Relaxed crystal structures

Mo3Sb4Te3 (Im-3m), relaxed in r2SCAN+rVV10:
{"group": "Im-3m", "cell": {"a": 9.649}, "sites": [["Mo", "12e", 0.3433, 0, 0], ["Te", "12d", 0.25, 0, 0.5], ["Sb", "16f", 0.1623, 0.1623, 0.1623]]}

Sn16HTe16 (I4mm), no spin, relaxed in r2SCAN+rVV10:
{"group": "I4mm", "cell": {"a": 12.649, "c": 12.844}, "sites": [["Sn", "2a", 0, 0, 0.973], ["Te", "2a", 0, 0, 0.2711], ["Sn", "2a", 0, 0, 0.5026], ["Te", "2a", 0, 0, 0.736], ["Sn", "4b", 0, 0.5, -0.0055], ["Te", "4b", 0, 0.5, 0.2553], ["Sn", "8c", 0.2498, 0.2498, -0.0074], ["Te", "8c", 0.25, 0.25, 0.2546], ["Te", "8d", 0.2479, 0, 0.0043], ["Sn", "8d", 0.25, 0, 0.2441], ["Te", "8d", 0.2506, 0, 0.5046], ["Sn", "8d", 0.2515, 0, 0.7427], ["H", "2a", 0, 0, 0.1164]]}

In3SbTe4 (R-3m), relaxed in r2SCAN+rVV10:
{"group": "R-3m", "cell": {"a": 4.392, "c": 43.751}, "sites": [["Sb", "3a", 0, 0, 0], ["In", "3b", 0, 0, 0.5], ["In", "6c", 0, 0, 0.2485], ["Te", "6c", 0, 0, 0.3745], ["Te", "6c", 0, 0, 0.126]]}

Ir4Sb3Te5 (R3), relaxed in r2SCAN:
{"group": "R3", "cell": {"a": 9.128, "c": 11.198}, "sites": [["Ir", "3a", 0, 0, 0], ["Ir", "9b", -0.0017, 0.4969, 0.0022], ["Te", "3a", 0, 0, 0.3695], ["Te", "3a", 0, 0, 0.6314], ["Sb", "9b", 0.9173, 0.3373, 0.2114], ["Te", "9b", 0.0831, 0.6658, 0.7926]]}

Pt2Sb3Te (P21), relaxed in r2SCAN+rVV10:
{"group": "P2_1", "cell": {"a": 6.52, "b": 6.526, "c": 6.532, "beta": 90.64}, "sites": [["Pt", "2a", 0.0057, 0.005, 0.7492], ["Pt", "2a", 0.5006, 0, 0.2571], ["Te", "2a", 0.3696, 0.3758, 0.1223], ["Sb", "2a", 0.6266, 0.628, 0.3766], ["Sb", "2a", 0.1223, 0.6286, 0.6247], ["Sb", "2a", 0.8752, 0.3771, 0.8737]]}

Ir4Sb5Te3 (R3), relaxed in r2SCAN:
{"group": "R3", "cell": {"a": 9.118, "c": 11.163}, "sites": [["Ir", "3a", 0, 0, 0], ["Ir", "9b", 0, 0.4981, 0.0017], ["Sb", "3a", 0, 0, 0.3776], ["Sb", "3a", 0, 0, 0.6286], ["Sb", "9b", 0.9185, 0.3374, 0.21], ["Te", "9b", 0.083, 0.6663, 0.7937]]}

Rh4Sb3Te5 (R3), relaxed in r2SCAN+rVV10:
{"group": "R3", "cell": {"a": 9.094, "c": 11.154}, "sites": [["Rh", "3a", 0, 0, 0], ["Rh", "9b", 0.9986, 0.4969, 0.0022], ["Te", "3a", 0, 0, 0.3719], ["Te", "3a", 0, 0, 0.6316], ["Sb", "9b", 0.9166, 0.3368, 0.2112], ["Te", "9b", 0.0828, 0.6646, 0.7925]]}

Pt2Sb3Te (Pc), relaxed in r2SCAN+rVV10:
{"group": "Pc", "cell": {"a": 6.519, "b": 6.531, "c": 6.521, "beta": 90.61}, "sites": [["Pt", "2a", 0, 0.7493, 0], ["Pt", "2a", 0.5087, 0.7417, 0.4939], ["Te", "2a", 0.3739, 0.1203, 0.3666], ["Sb", "2a", 0.6316, 0.3733, 0.6211], ["Sb", "2a", 0.1275, 0.3781, 0.8737], ["Sb", "2a", 0.8804, 0.1264, 0.1228]]}

Pt2Sb3Te (Pm), relaxed in r2SCAN+rVV10:
{"group": "Pm", "cell": {"a": 5.366, "b": 4.15, "c": 6.503, "beta": 89.51}, "sites": [["Pt", "1a", 0, 0, 0], ["Pt", "1b", 0.5103, 0.5, 0.5073], ["Te", "1a", 0.2186, 0, 0.3724], ["Sb", "1a", 0.781, 0, 0.6377], ["Sb", "1b", 0.2869, 0.5, 0.877], ["Sb", "1b", 0.7184, 0.5, 0.1311]]}

PtSb2 (Pnnm), relaxed in r2SCAN+rVV10:
{"group": "Pnnm", "cell": {"a": 5.316, "b": 6.485, "c": 4.099}, "sites": [["Pt", "2a", 0, 0, 0], ["Sb", "4g", 0.2146, 0.3696, 0]]}
